Relaxed structures from a DFT study of ClF3 adsorbed on Ge(100)-(2×1), with one H on each dimer atom

They can include metastable forms and reference structures, such as a clean host or a free molecule. Learned potentials proposed many of the starting structures, and made any amorphous part.

A slab (ClF3Ge56H24), relaxed in r2SCAN+rVV10 with the first 32 atoms held:
84
Lattice="11.3135 0 0 0 11.3135 0 0 0 32" pbc="T T F"
H 3.677 0.849 5.007
H 9.331 0.846 5
H 4.808 1.98 5.007
H 10.467 1.982 5
H 0.846 3.674 5
H 6.505 3.677 5.007
H 1.982 4.811 5
H 7.637 4.808 5.007
H 3.674 6.503 5
H 9.334 6.505 5.007
H 4.811 7.639 5
H 10.465 7.637 5.007
H 0.849 9.334 5.007
H 6.503 9.331 5
H 1.98 10.465 5.007
H 7.639 10.467 5
Ge 2.828 0 5.937
Ge 8.485 0 5.937
Ge 0 2.828 5.937
Ge 5.657 2.828 5.937
Ge 2.828 5.657 5.937
Ge 8.485 5.657 5.937
Ge 0 8.485 5.937
Ge 5.657 8.485 5.937
Ge 1.414 1.414 7.352
Ge 7.071 1.414 7.352
Ge 4.243 4.243 7.352
Ge 9.899 4.243 7.352
Ge 1.414 7.071 7.352
Ge 7.071 7.071 7.352
Ge 4.243 9.899 7.352
Ge 9.899 9.899 7.352
Ge 11.291 0.023 8.758
Ge 8.506 2.809 8.758
Ge 2.805 2.851 8.759
Ge 0.023 5.635 8.756
Ge 5.637 5.677 8.76
Ge 2.857 8.459 8.758
Ge 8.461 8.509 8.758
Ge 5.674 11.291 8.757
Ge 4.247 1.422 10.087
Ge 7.069 4.24 10.089
Ge 9.894 7.065 10.08
Ge 1.418 9.896 10.078
Ge 7.068 9.904 10.25
Ge 9.896 1.413 10.252
Ge 1.415 4.246 10.252
Ge 4.246 7.068 10.259
Ge 8.484 5.654 11.45
Ge 0.01 8.475 11.433
Ge 2.838 11.301 11.444
Ge 5.668 2.819 11.458
Ge 8.469 0.012 11.709
Ge 11.3 2.842 11.707
Ge 2.837 5.647 11.718
Ge 5.666 8.483 11.715
Ge 1.518 1.375 12.987
Ge 7.001 1.498 13.03
Ge 4.337 4.157 13.007
Ge 9.809 4.325 13.014
Ge 7.158 6.987 13.009
Ge 1.33 7.136 12.999
Ge 9.939 9.803 12.971
Ge 4.185 9.989 13.012
Ge 0.56 10.741 14.096
Ge 5.147 0.527 14.29
Ge 3.383 2.294 14.278
Ge 7.959 3.357 14.289
Ge 6.197 5.125 14.269
Ge 10.781 6.186 14.269
Ge 9.02 7.952 14.271
Ge 2.333 8.983 14.257
F 8.888 0.162 15.113
H 0 11.156 15.599
H 5.51 0.144 15.73
H 2.964 2.674 15.706
H 8.33 3.006 15.732
H 5.804 5.515 15.703
H 11.169 5.81 15.708
H 8.655 8.361 15.704
H 2.642 8.664 15.726
Cl 10.028 0.461 16.535
F 8.704 1.082 17.518
F 11.149 0.725 17.827

A slab (ClF3Ge56H24), relaxed in r2SCAN+rVV10 with the first 32 atoms held:
84
Lattice="11.3135 0 0 0 11.3135 0 0 0 32" pbc="T T F"
H 3.677 0.849 5.007
H 9.331 0.846 5
H 4.808 1.98 5.007
H 10.467 1.982 5
H 0.846 3.674 5
H 6.505 3.677 5.007
H 1.982 4.811 5
H 7.637 4.808 5.007
H 3.674 6.503 5
H 9.334 6.505 5.007
H 4.811 7.639 5
H 10.465 7.637 5.007
H 0.849 9.334 5.007
H 6.503 9.331 5
H 1.98 10.465 5.007
H 7.639 10.467 5
Ge 2.828 0 5.937
Ge 8.485 0 5.937
Ge 0 2.828 5.937
Ge 5.657 2.828 5.937
Ge 2.828 5.657 5.937
Ge 8.485 5.657 5.937
Ge 0 8.485 5.937
Ge 5.657 8.485 5.937
Ge 1.414 1.414 7.352
Ge 7.071 1.414 7.352
Ge 4.243 4.243 7.352
Ge 9.899 4.243 7.352
Ge 1.414 7.071 7.352
Ge 7.071 7.071 7.352
Ge 4.243 9.899 7.352
Ge 9.899 9.899 7.352
Ge 11.291 0.021 8.759
Ge 8.507 2.806 8.757
Ge 2.804 2.852 8.757
Ge 0.023 5.637 8.755
Ge 5.634 5.678 8.76
Ge 2.851 8.461 8.759
Ge 8.465 8.507 8.758
Ge 5.678 11.29 8.758
Ge 4.243 1.419 10.082
Ge 7.073 4.241 10.083
Ge 9.896 7.065 10.084
Ge 1.409 9.894 10.087
Ge 1.417 4.249 10.25
Ge 9.9 1.414 10.254
Ge 4.241 7.07 10.257
Ge 7.072 9.898 10.251
Ge 5.661 2.828 11.446
Ge 8.486 5.652 11.446
Ge 2.836 11.302 11.444
Ge 0.005 8.469 11.452
Ge 8.481 0.003 11.712
Ge 11.301 2.85 11.704
Ge 2.827 5.654 11.721
Ge 5.665 8.479 11.708
Ge 1.521 1.39 12.982
Ge 6.992 1.501 13.007
Ge 4.339 4.166 13.004
Ge 9.819 4.337 13.016
Ge 7.164 6.992 12.997
Ge 1.323 7.134 13.025
Ge 9.954 9.796 13.001
Ge 4.178 9.977 13.001
Ge 0.589 10.755 14.116
Ge 5.136 0.525 14.267
Ge 3.386 2.303 14.27
Ge 7.96 3.359 14.271
Ge 6.2 5.132 14.262
Ge 10.774 6.189 14.304
Ge 9.007 7.941 14.295
Ge 2.336 8.983 14.263
H 5.508 0.146 15.708
H 2.977 2.674 15.703
H 8.335 2.974 15.709
H 5.814 5.512 15.699
H 11.152 5.788 15.733
H 8.551 8.322 15.705
H 2.683 8.684 15.724
H 0.201 11.119 15.66
F 11.2 8.717 16.273
Cl 10.597 10.316 16.928
F 10.049 0.553 17.491
F 9.733 9.509 18.192

A slab (ClF3Ge56H24), relaxed in r2SCAN+rVV10 with the first 32 atoms held:
84
Lattice="11.3135 0 0 0 11.3135 0 0 0 32" pbc="T T F"
H 3.677 0.849 5.007
H 9.331 0.846 5
H 4.808 1.98 5.007
H 10.467 1.982 5
H 0.846 3.674 5
H 6.505 3.677 5.007
H 1.982 4.811 5
H 7.637 4.808 5.007
H 3.674 6.503 5
H 9.334 6.505 5.007
H 4.811 7.639 5
H 10.465 7.637 5.007
H 0.849 9.334 5.007
H 6.503 9.331 5
H 1.98 10.465 5.007
H 7.639 10.467 5
Ge 2.828 0 5.937
Ge 8.485 0 5.937
Ge 0 2.828 5.937
Ge 5.657 2.828 5.937
Ge 2.828 5.657 5.937
Ge 8.485 5.657 5.937
Ge 0 8.485 5.937
Ge 5.657 8.485 5.937
Ge 1.414 1.414 7.352
Ge 7.071 1.414 7.352
Ge 4.243 4.243 7.352
Ge 9.899 4.243 7.352
Ge 1.414 7.071 7.352
Ge 7.071 7.071 7.352
Ge 4.243 9.899 7.352
Ge 9.899 9.899 7.352
Ge 11.29 0.022 8.759
Ge 2.808 2.849 8.76
Ge 8.508 2.807 8.756
Ge 0.028 5.63 8.758
Ge 5.633 5.681 8.758
Ge 2.846 8.463 8.757
Ge 8.463 8.508 8.758
Ge 5.678 11.294 8.759
Ge 4.24 1.411 10.089
Ge 7.066 4.237 10.081
Ge 9.903 7.068 10.078
Ge 1.419 9.908 10.087
Ge 4.239 7.076 10.249
Ge 9.9 1.418 10.252
Ge 1.418 4.239 10.259
Ge 7.067 9.898 10.252
Ge 5.656 2.826 11.45
Ge 8.495 5.647 11.434
Ge 0.01 8.472 11.444
Ge 2.84 11.304 11.459
Ge 8.472 0.014 11.707
Ge 0.008 2.818 11.718
Ge 2.838 5.654 11.715
Ge 5.64 8.497 11.708
Ge 1.509 1.329 13.007
Ge 6.98 1.496 13.015
Ge 4.33 4.159 13.009
Ge 9.815 4.307 12.999
Ge 7.109 6.975 12.971
Ge 1.357 7.16 13.011
Ge 10.004 9.861 12.986
Ge 4.173 9.984 13.03
Ge 9.046 7.911 14.091
Ge 5.131 0.528 14.291
Ge 3.369 2.296 14.27
Ge 7.953 3.357 14.27
Ge 6.192 5.124 14.272
Ge 10.82 6.154 14.257
Ge 2.32 9.012 14.29
Ge 0.556 10.779 14.279
F 6.068 8.652 15.107
H 8.48 8.33 15.595
H 5.502 0.177 15.734
H 2.975 2.687 15.703
H 8.341 2.982 15.709
H 5.825 5.533 15.704
H 11.126 5.837 15.727
H 2.683 8.627 15.729
H 0.135 11.157 15.706
Cl 7.212 8.952 16.53
F 5.892 9.585 17.52
F 8.342 9.214 17.814

A slab (ClF3Ge56H24), relaxed in r2SCAN+rVV10 with the first 32 atoms held:
84
Lattice="11.3135 0 0 0 11.3135 0 0 0 32" pbc="T T F"
H 3.677 0.849 5.007
H 9.331 0.846 5
H 4.808 1.98 5.007
H 10.467 1.982 5
H 0.846 3.674 5
H 6.505 3.677 5.007
H 1.982 4.811 5
H 7.637 4.808 5.007
H 3.674 6.503 5
H 9.334 6.505 5.007
H 4.811 7.639 5
H 10.465 7.637 5.007
H 0.849 9.334 5.007
H 6.503 9.331 5
H 1.98 10.465 5.007
H 7.639 10.467 5
Ge 2.828 0 5.937
Ge 8.485 0 5.937
Ge 0 2.828 5.937
Ge 5.657 2.828 5.937
Ge 2.828 5.657 5.937
Ge 8.485 5.657 5.937
Ge 0 8.485 5.937
Ge 5.657 8.485 5.937
Ge 1.414 1.414 7.352
Ge 7.071 1.414 7.352
Ge 4.243 4.243 7.352
Ge 9.899 4.243 7.352
Ge 1.414 7.071 7.352
Ge 7.071 7.071 7.352
Ge 4.243 9.899 7.352
Ge 9.899 9.899 7.352
Ge 0.003 0.012 8.758
Ge 8.49 2.811 8.757
Ge 2.803 2.851 8.762
Ge 0.018 5.636 8.755
Ge 5.646 5.655 8.758
Ge 2.843 8.487 8.751
Ge 8.457 8.511 8.759
Ge 5.684 11.286 8.764
Ge 4.241 1.408 10.088
Ge 7.046 4.206 10.132
Ge 9.893 7.072 10.076
Ge 1.448 9.925 10.134
Ge 9.902 1.41 10.202
Ge 4.25 7.084 10.188
Ge 1.406 4.244 10.251
Ge 7.073 9.901 10.271
Ge 8.478 5.652 11.441
Ge 11.305 8.496 11.434
Ge 2.877 0.037 11.533
Ge 5.605 2.785 11.522
Ge 2.823 5.721 11.641
Ge 8.52 0.025 11.689
Ge 11.272 2.821 11.678
Ge 5.635 8.455 11.69
Ge 1.422 1.341 13.004
Ge 7.038 1.49 13.035
Ge 4.298 4.277 12.958
Ge 9.803 4.319 12.995
Ge 7.157 6.989 12.992
Ge 1.323 7.163 12.969
Ge 9.988 9.822 12.999
Ge 4.161 9.913 13.055
Ge 10.795 6.175 14.237
Ge 9.03 7.944 14.249
Ge 2.897 2.803 14.274
Ge 7.947 3.379 14.291
Ge 6.18 5.146 14.267
Ge 2.27 8.983 14.297
Ge 0.523 10.771 14.295
Ge 5.952 11.018 14.294
H 7.042 9.926 14.444
F 4.165 1.726 14.884
H 2.279 3.405 15.548
H 8.33 3.017 15.733
H 5.786 5.525 15.702
H 11.195 5.794 15.672
H 8.665 8.303 15.697
H 2.615 8.523 15.715
H 0.131 11.157 15.727
F 5.688 0.013 16.023
Cl 3.556 10.962 17.051
F 2.097 10.581 17.746

A slab (ClF3Ge56H24), relaxed in r2SCAN+rVV10 with the first 32 atoms held:
84
Lattice="11.3135 0 0 0 11.3135 0 0 0 32" pbc="T T F"
H 3.677 0.849 5.007
H 9.331 0.846 5
H 4.808 1.98 5.007
H 10.467 1.982 5
H 0.846 3.674 5
H 6.505 3.677 5.007
H 1.982 4.811 5
H 7.637 4.808 5.007
H 3.674 6.503 5
H 9.334 6.505 5.007
H 4.811 7.639 5
H 10.465 7.637 5.007
H 0.849 9.334 5.007
H 6.503 9.331 5
H 1.98 10.465 5.007
H 7.639 10.467 5
Ge 2.828 0 5.937
Ge 8.485 0 5.937
Ge 0 2.828 5.937
Ge 5.657 2.828 5.937
Ge 2.828 5.657 5.937
Ge 8.485 5.657 5.937
Ge 0 8.485 5.937
Ge 5.657 8.485 5.937
Ge 1.414 1.414 7.352
Ge 7.071 1.414 7.352
Ge 4.243 4.243 7.352
Ge 9.899 4.243 7.352
Ge 1.414 7.071 7.352
Ge 7.071 7.071 7.352
Ge 4.243 9.899 7.352
Ge 9.899 9.899 7.352
Ge 11.295 0.018 8.756
Ge 2.824 2.847 8.754
Ge 8.511 2.802 8.76
Ge 0.003 5.643 8.756
Ge 5.628 5.686 8.763
Ge 2.853 8.46 8.762
Ge 8.466 8.49 8.756
Ge 5.671 11.308 8.756
Ge 4.261 1.436 10.118
Ge 7.069 4.243 10.08
Ge 9.876 7.053 10.121
Ge 1.416 9.898 10.083
Ge 1.424 4.254 10.204
Ge 7.061 9.891 10.21
Ge 9.905 1.408 10.253
Ge 4.242 7.072 10.272
Ge 2.836 0.002 11.443
Ge 11.312 8.479 11.446
Ge 5.694 2.86 11.499
Ge 8.456 5.61 11.503
Ge 0.055 2.829 11.661
Ge 2.792 5.655 11.7
Ge 5.655 8.524 11.707
Ge 8.479 11.267 11.67
Ge 1.507 1.335 12.988
Ge 6.991 1.412 12.983
Ge 4.244 4.128 13.005
Ge 9.916 4.315 12.975
Ge 7.19 7.067 13.008
Ge 1.335 7.172 13.01
Ge 9.986 9.82 12.99
Ge 4.144 9.99 13.015
Ge 0.52 10.805 14.245
Ge 5.114 0.525 14.289
Ge 3.337 2.276 14.31
Ge 8.442 2.88 14.267
Ge 5.519 5.781 14.262
Ge 10.809 6.189 14.282
Ge 9.058 7.966 14.291
Ge 2.28 9.037 14.278
F 4.28 7.065 14.377
F 7.297 4.071 14.964
H 9.068 2.25 15.523
H 5.519 0.143 15.719
H 2.934 2.654 15.736
H 11.181 5.791 15.716
H 8.656 8.345 15.723
H 2.61 8.702 15.734
H 0.107 11.215 15.668
H 5.801 5.684 15.892
Cl 4.697 4.856 16.74
F 3.627 4 17.888
